Relaxed surfaces of Zr5RuSb3 (P63/mcm)

Miller indices refer to the conventional cell with roughly a = 8.7 Å, c = 5.9 Å. A slab's termination, or an adsorbate's site, needn't be the most stable one. Unless it was free, the lattice is the bulk crystal's, which may come from another functional.

A (10-10) slab (2 Ru, 6 Sb and 10 Zr atoms), relaxed in r2SCAN:
18
Lattice="5.872 0 0 0 8.6881 0 0 0 20.933" pbc="T T F"
Sb 1.468 2.498 7.395
Sb 4.404 6.19 7.395
Zr 0 0 8.093
Zr 2.936 0 8.093
Zr 4.404 3.318 8.517
Zr 1.468 5.37 8.517
Sb 4.404 0.998 10.467
Zr 1.468 2.14 10.467
Ru 0 4.344 10.467
Ru 2.936 4.344 10.467
Zr 4.404 6.548 10.467
Sb 1.468 7.69 10.467
Zr 4.404 3.318 12.416
Zr 1.468 5.37 12.416
Zr 0 0 12.84
Zr 2.936 0 12.84
Sb 1.468 2.498 13.538
Sb 4.404 6.19 13.538

A (10-10) slab with H added as an adsorbate (1 H, 2 Ru, 6 Sb and 10 Zr atoms), relaxed in r2SCAN with the first 12 atoms held:
19
Lattice="5.872 0 0 0 8.6881 0 0 0 20.933" pbc="T T F"
Sb 1.468 2.498 6.145
Sb 4.404 6.19 6.145
Zr 0 0 6.843
Zr 2.936 0 6.843
Zr 4.404 3.318 7.267
Zr 1.468 5.37 7.267
Sb 4.404 0.998 9.217
Zr 1.468 2.14 9.217
Ru 0 4.344 9.217
Ru 2.936 4.344 9.217
Zr 4.404 6.548 9.217
Sb 1.468 7.69 9.217
Zr 4.404 3.286 11.173
Zr 1.468 5.402 11.234
Zr 0.018 8.627 11.586
Zr 2.918 8.626 11.586
Sb 1.468 2.466 12.264
Sb 4.404 6.135 12.257
H 1.468 7.352 12.341
